Relaxed crystal structures

Na3PtIn3O8 (R-3m), relaxed in r2SCAN:
{"group": "R-3m", "cell": {"a": 6.431, "c": 16.249}, "sites": [["Na", "9d", 0.5, 0, 0.5], ["Pt", "3a", 0, 0, 0], ["In", "9e", 0.5, 0, 0], ["O", "6c", 0, 0, 0.2622], ["O", "18h", 0.1555, 0.8445, 0.0665]]}

Na3PtIn3O8 (C2/m), relaxed in r2SCAN:
{"group": "C2/m", "cell": {"a": 11.13, "b": 6.382, "c": 6.629, "beta": 124.8}, "sites": [["Pt", "2a", 0, 0, 0], ["In", "2b", 0, 0.5, 0], ["In", "4e", 0.25, 0.25, 0], ["Na", "2d", 0, 0.5, 0.5], ["Na", "4f", 0.25, 0.25, 0.5], ["O", "4i", 0.2265, 0, 0.2087], ["O", "4i", 0.7335, 0, 0.2025], ["O", "8j", 0.9899, 0.2377, 0.2011]]}
